Relaxed structures: P-4m2 InGaP2(100) [zincblende (110)] on Fm-3m PbSe(100)

5 cells of InGaP2(100) on 6 of PbSe(100), with [02-1] along [01-3]; the film is strained by +2.1% and −2.5% in the plane and −0.3% along its normal. The learned potential PET-MAD placed the film on the substrate, for up to three pairs of terminations. DFT then relaxed up to 6 Å on each side of the interface, with the rest of the substrate held and the rest of the film rigid, and the same atoms of each slab alone.

The strained slab of P-4m2 InGaP2(100) [zincblende (110)] alone (30 Ga, 30 In and 60 P atoms), relaxed in r2SCAN+rVV10:
120
Lattice="4.3452 8.6904 0 -8.6904 8.6904 0 0 0 35.84" pbc="T T F"
P -4.133 4.415 6.791
P -0.657 6.153 6.791
P 2.819 7.892 6.791
P -6.74 9.629 6.791
P -3.265 11.367 6.791
In -0.416 1.327 7.364
In -3.023 6.54 7.363
In 0.453 8.279 7.364
In -5.631 11.755 7.364
In -2.154 13.493 7.363
P -1.29 3.074 8.915
P 2.186 4.812 8.915
Ga -0.16 5.16 8.882
Ga 3.316 6.898 8.882
P -3.897 8.288 8.915
Ga -6.243 8.636 8.882
P -0.421 10.026 8.915
Ga -2.767 10.374 8.882
Ga 0.709 12.113 8.882
P -3.028 15.24 8.915
In -0.589 1.672 10.936
P -4.213 4.572 10.917
P -0.737 6.31 10.917
In -3.197 6.886 10.935
P 2.74 8.049 10.917
In 0.28 8.624 10.936
P -6.819 9.787 10.917
P -3.344 11.524 10.917
In -5.804 12.1 10.936
In -2.328 13.838 10.935
P -1.292 3.075 12.909
P 2.184 4.813 12.909
Ga -0.158 5.152 12.91
Ga 3.318 6.891 12.91
P -3.899 8.29 12.909
Ga -6.242 8.629 12.91
P -0.423 10.028 12.909
Ga -2.765 10.367 12.91
Ga 0.711 12.105 12.91
P -3.03 15.242 12.909
In -0.593 1.68 14.896
P -4.221 4.593 14.896
P -0.745 6.331 14.896
In -3.2 6.895 14.896
P 2.731 8.069 14.896
In 0.276 8.633 14.896
P -6.828 9.807 14.896
P -3.352 11.546 14.896
In -5.807 12.109 14.896
In -2.331 13.847 14.896
P -1.292 3.075 16.883
P 2.184 4.813 16.883
Ga -0.158 5.152 16.883
Ga 3.318 6.891 16.883
P -3.899 8.29 16.883
Ga -6.242 8.629 16.883
P -0.423 10.028 16.883
Ga -2.765 10.367 16.883
Ga 0.711 12.105 16.883
P -3.03 15.242 16.883
In -0.593 1.68 18.87
P -4.221 4.593 18.869
P -0.745 6.331 18.869
In -3.2 6.895 18.87
P 2.731 8.069 18.869
In 0.276 8.633 18.87
P -6.828 9.807 18.869
P -3.352 11.546 18.869
In -5.807 12.109 18.87
In -2.331 13.847 18.87
P -1.292 3.075 20.856
P 2.184 4.813 20.856
Ga -0.158 5.152 20.856
Ga 3.318 6.891 20.856
P -3.899 8.29 20.856
Ga -6.242 8.629 20.856
P -0.423 10.028 20.856
Ga -2.765 10.367 20.856
Ga 0.711 12.105 20.856
P -3.03 15.242 20.856
In -0.593 1.68 22.843
P -4.221 4.593 22.843
P -0.745 6.331 22.843
In -3.2 6.895 22.843
P 2.731 8.069 22.843
In 0.276 8.633 22.843
P -6.828 9.807 22.843
P -3.352 11.546 22.843
In -5.807 12.109 22.843
In -2.331 13.847 22.843
Ga -0.145 5.136 24.792
Ga 3.332 6.875 24.792
Ga -6.228 8.613 24.792
Ga -2.752 10.351 24.792
Ga 0.724 12.089 24.792
P -1.276 3.052 24.858
P 2.201 4.79 24.858
P -3.883 8.267 24.858
P -0.406 10.005 24.858
P -3.014 15.219 24.858
P -4.227 4.614 26.755
P -0.751 6.352 26.755
P 2.725 8.09 26.755
P -6.834 9.828 26.755
P -3.358 11.566 26.755
In -0.597 1.698 26.937
In -3.204 6.913 26.937
In 0.272 8.651 26.937
In -5.811 12.127 26.937
In -2.335 13.865 26.937
Ga 0.01 4.831 28.345
Ga -6.073 8.307 28.345
Ga -2.597 10.046 28.345
Ga 0.879 11.784 28.345
Ga -5.204 15.26 28.345
P -1.248 3.001 29.052
P 2.229 4.739 29.052
P -3.855 8.215 29.052
P -0.378 9.953 29.052
P -2.986 15.168 29.052

The interface (30 Ga, 30 In, 60 P, 48 Pb and 48 Se atoms), relaxed in r2SCAN+rVV10:
216
Lattice="4.3452 8.6904 0 -8.6904 8.6904 0 0 0 60.48" pbc="T T F"
Se -0.003 4.338 6.909
Pb -2.178 6.516 6.929
Pb 2.167 6.516 6.929
Se -4.348 8.683 6.909
Se -0.003 8.683 6.909
Pb -6.523 10.861 6.929
Pb -2.178 10.861 6.929
Pb 2.168 10.861 6.929
Se -4.348 13.028 6.909
Se -0.003 13.028 6.909
Pb -2.178 15.206 6.929
Se -4.348 17.373 6.909
Pb -0.003 4.345 9.806
Se -2.177 6.514 9.814
Se 2.168 6.514 9.814
Pb -4.349 8.69 9.806
Pb -0.004 8.69 9.806
Pb 4.342 8.69 9.806
Se -6.522 10.859 9.814
Se -2.177 10.859 9.814
Se 2.168 10.859 9.814
Pb -4.349 13.035 9.806
Pb -0.004 13.035 9.806
Se -2.177 15.204 9.814
Se 0 0 13.015
Pb -2.173 2.173 13.015
Se -4.345 4.345 13.015
Se 0 4.345 13.015
Pb -6.518 6.518 13.015
Pb -2.173 6.518 13.015
Pb 2.173 6.518 13.015
Se -4.345 8.69 13.015
Se 0 8.69 13.015
Pb -6.518 10.863 13.015
Pb -2.173 10.863 13.015
Se -4.345 13.036 13.015
Pb 0 0 16.088
Se -2.173 2.173 16.088
Pb -4.345 4.345 16.088
Pb 0 4.345 16.088
Se -6.518 6.518 16.088
Se -2.173 6.518 16.088
Se 2.173 6.518 16.088
Pb -4.345 8.69 16.088
Pb 0 8.69 16.088
Se -6.518 10.863 16.088
Se -2.173 10.863 16.088
Pb -4.345 13.036 16.088
Se 0 0 19.16
Pb -2.173 2.173 19.16
Se -4.345 4.345 19.16
Se 0 4.345 19.16
Pb -6.518 6.518 19.16
Pb -2.173 6.518 19.16
Pb 2.173 6.518 19.16
Se -4.345 8.69 19.16
Se 0 8.69 19.16
Pb -6.518 10.863 19.16
Pb -2.173 10.863 19.16
Se -4.345 13.036 19.16
Pb 0 0 22.233
Se -2.173 2.173 22.233
Pb -4.345 4.345 22.233
Pb 0 4.345 22.233
Se -6.518 6.518 22.233
Se -2.173 6.518 22.233
Se 2.173 6.518 22.233
Pb -4.345 8.69 22.233
Pb 0 8.69 22.233
Se -6.518 10.863 22.233
Se -2.173 10.863 22.233
Pb -4.345 13.036 22.233
Pb 2.16 10.846 25.206
Se -0.013 0.014 25.314
Se 0.067 8.686 25.338
Se -4.33 4.333 25.444
Se -0.049 4.356 25.432
Pb -6.511 6.521 25.444
Pb -2.209 6.528 25.361
Pb 2.217 6.513 25.383
Se -4.374 8.724 25.421
Pb -6.562 10.863 25.367
Pb -2.109 10.855 25.421
Se -4.31 13.002 25.395
Se -2.173 6.617 28.195
Se 2.226 6.427 28.289
Pb -4.376 8.745 28.327
Se -2.13 10.821 28.35
Se -6.596 10.908 28.259
Pb -4.339 12.971 28.296
Pb -0.016 4.488 28.351
Se -6.569 6.606 28.428
Pb 0.051 8.582 28.362
Pb -8.617 8.725 28.479
Pb -0.13 12.964 28.617
Se 2.027 10.934 29.255
P 0.971 7.868 31.299
P -4.933 11.251 31.295
P 0.219 0.817 31.356
P -2.423 6.062 31.369
P -1.499 13.071 31.369
Ga 2.211 9.909 31.517
Ga -7.183 11.352 31.919
Ga -3.734 13.105 32.022
Ga -4.608 6.208 32.094
Ga -1.203 7.916 32.054
In 1.697 6.521 33.348
In -7.846 8.237 33.446
In -0.816 11.705 33.432
P 0.72 4.188 33.525
In -1.758 4.738 33.455
In -4.348 10.01 33.472
P 1.616 11.119 33.497
P -5.389 7.72 33.648
P -1.914 9.446 33.638
P -4.53 14.633 33.578
P 0.175 0.923 35.492
Ga 1.301 3.012 35.535
P -2.41 6.129 35.506
P 1.066 7.855 35.464
Ga 2.173 9.957 35.507
P -5.047 11.364 35.509
P -1.551 13.082 35.478
Ga -4.753 6.467 35.576
Ga -1.274 8.206 35.572
Ga -3.901 13.434 35.555
P 0.721 4.192 37.507
In -1.734 4.755 37.507
In 1.742 6.493 37.507
P -5.362 7.668 37.507
In -7.817 8.231 37.507
P -1.886 9.406 37.507
In -4.341 9.969 37.507
P 1.59 11.144 37.507
In -0.865 11.707 37.507
P -4.493 14.62 37.507
P 0.174 0.936 39.493
Ga 1.308 3.013 39.494
P -2.434 6.15 39.493
Ga -4.776 6.489 39.494
P 1.043 7.888 39.493
Ga -1.3 8.227 39.494
Ga 2.177 9.965 39.494
P -5.041 11.364 39.493
P -1.564 13.102 39.493
Ga -3.907 13.441 39.494
P 0.721 4.192 41.48
In -1.734 4.755 41.48
In 1.742 6.493 41.48
P -5.362 7.668 41.48
In -7.817 8.231 41.48
P -1.886 9.406 41.48
In -4.341 9.969 41.48
P 1.59 11.144 41.48
In -0.865 11.707 41.48
P -4.493 14.62 41.48
P 0.174 0.936 43.467
Ga 1.308 3.013 43.467
P -2.434 6.15 43.467
Ga -4.776 6.489 43.467
P 1.043 7.888 43.467
Ga -1.3 8.227 43.467
Ga 2.177 9.965 43.467
P -5.041 11.364 43.467
P -1.564 13.102 43.467
Ga -3.907 13.441 43.467
P 0.721 4.192 45.453
In -1.734 4.755 45.454
In 1.742 6.493 45.454
P -5.362 7.668 45.453
In -7.817 8.231 45.454
P -1.886 9.406 45.453
In -4.341 9.969 45.454
P 1.59 11.144 45.453
In -0.865 11.707 45.454
P -4.493 14.62 45.453
P 0.174 0.936 47.44
Ga 1.308 3.013 47.44
P -2.434 6.15 47.44
Ga -4.776 6.489 47.44
P 1.043 7.888 47.44
Ga -1.3 8.227 47.44
Ga 2.177 9.965 47.44
P -5.041 11.364 47.44
P -1.564 13.102 47.44
Ga -3.907 13.441 47.44
P 0.732 4.169 49.433
In -1.728 4.744 49.401
In 1.748 6.482 49.401
P -5.351 7.645 49.433
In -7.812 8.22 49.401
P -1.875 9.383 49.433
In -4.336 9.958 49.401
P 1.601 11.121 49.433
In -0.859 11.696 49.401
P -4.482 14.597 49.433
P 0.182 0.928 51.424
P -2.425 6.142 51.424
P 1.051 7.88 51.424
P -5.032 11.356 51.424
P -1.556 13.094 51.424
Ga 1.315 3.009 51.459
Ga -4.768 6.485 51.459
Ga -1.292 8.223 51.459
Ga 2.185 9.961 51.459
Ga -3.899 13.438 51.459
In -1.554 4.394 52.973
In 1.922 6.132 52.973
In -7.637 7.87 52.973
In -4.161 9.608 52.973
In -0.685 11.346 52.973
P 0.809 4.013 53.558
P -5.274 7.489 53.558
P -1.798 9.227 53.558
P 1.678 10.966 53.558
P -4.405 14.442 53.558

The strained slab of P-4m2 InGaP2(100) [zincblende (110)] alone (30 Ga, 30 In and 60 P atoms), relaxed in r2SCAN+rVV10:
120
Lattice="4.3452 8.6904 0 -8.6904 8.6904 0 0 0 35.84" pbc="T T F"
P 0.228 0.848 6.776
P -2.38 6.064 6.777
P 1.097 7.803 6.777
P -4.988 11.276 6.777
P -1.513 13.016 6.777
Ga -4.594 6.145 7.502
Ga -1.117 7.884 7.502
Ga 2.36 9.623 7.502
Ga -7.202 11.36 7.503
Ga -3.726 13.097 7.503
In -1.733 4.767 8.894
In 1.743 6.506 8.894
In -7.816 8.243 8.894
In -4.341 9.981 8.894
In -0.864 11.72 8.895
P 0.72 4.207 9.082
P -5.363 7.681 9.082
P -1.887 9.42 9.081
P 1.589 11.159 9.081
P -4.494 14.634 9.082
P 0.196 0.906 10.976
Ga 1.327 2.992 11.048
P -2.41 6.12 10.976
Ga -4.756 6.468 11.048
P 1.066 7.859 10.976
Ga -1.28 8.206 11.048
Ga 2.196 9.944 11.048
P -5.018 11.335 10.976
P -1.542 13.073 10.976
Ga -3.888 13.42 11.048
P 0.73 4.183 12.999
In -1.725 4.747 12.999
In 1.751 6.485 12.999
P -5.353 7.66 12.999
In -7.808 8.223 12.999
P -1.877 9.398 12.999
In -4.332 9.961 12.999
P 1.599 11.136 12.999
In -0.856 11.699 12.999
P -4.484 14.612 12.999
P 0.183 0.927 14.986
Ga 1.317 3.004 14.986
P -2.425 6.142 14.986
Ga -4.767 6.481 14.986
P 1.052 7.88 14.986
Ga -1.291 8.219 14.986
Ga 2.186 9.957 14.986
P -5.032 11.356 14.986
P -1.555 13.094 14.986
Ga -3.898 13.433 14.986
P 0.73 4.183 16.972
In -1.725 4.747 16.973
In 1.751 6.485 16.973
P -5.353 7.66 16.972
In -7.808 8.223 16.973
P -1.877 9.398 16.972
In -4.332 9.961 16.973
P 1.599 11.136 16.972
In -0.856 11.699 16.973
P -4.484 14.612 16.972
P 0.183 0.927 18.959
Ga 1.317 3.004 18.959
P -2.425 6.142 18.959
Ga -4.767 6.481 18.959
P 1.052 7.88 18.959
Ga -1.291 8.219 18.959
Ga 2.186 9.957 18.959
P -5.032 11.356 18.959
P -1.555 13.094 18.959
Ga -3.898 13.433 18.959
P 0.73 4.183 20.946
In -1.725 4.747 20.946
In 1.751 6.485 20.946
P -5.353 7.66 20.946
In -7.808 8.223 20.946
P -1.877 9.398 20.946
In -4.332 9.961 20.946
P 1.599 11.136 20.946
In -0.856 11.699 20.946
P -4.484 14.612 20.946
P 0.183 0.927 22.932
Ga 1.317 3.004 22.933
P -2.425 6.142 22.932
Ga -4.767 6.481 22.933
P 1.052 7.88 22.932
Ga -1.291 8.219 22.933
Ga 2.186 9.957 22.933
P -5.032 11.356 22.932
P -1.555 13.094 22.932
Ga -3.898 13.433 22.933
P 0.741 4.16 24.926
In -1.719 4.736 24.893
In 1.757 6.474 24.893
P -5.343 7.636 24.926
In -7.803 8.212 24.893
P -1.866 9.374 24.926
In -4.327 9.95 24.893
P 1.61 11.113 24.926
In -0.85 11.688 24.893
P -4.473 14.589 24.926
P 0.191 0.919 26.917
P -2.416 6.134 26.917
P 1.06 7.872 26.917
P -5.023 11.348 26.917
P -1.547 13.086 26.917
Ga 1.325 3.001 26.951
Ga -4.759 6.477 26.951
Ga -1.283 8.215 26.951
Ga 2.193 9.953 26.951
Ga -3.89 13.429 26.951
In -1.545 4.386 28.465
In 1.931 6.124 28.465
In -7.628 7.862 28.465
In -4.152 9.6 28.465
In -0.676 11.338 28.465
P 0.818 4.005 29.051
P -5.265 7.481 29.051
P -1.789 9.219 29.051
P 1.687 10.957 29.051
P -4.396 14.433 29.051
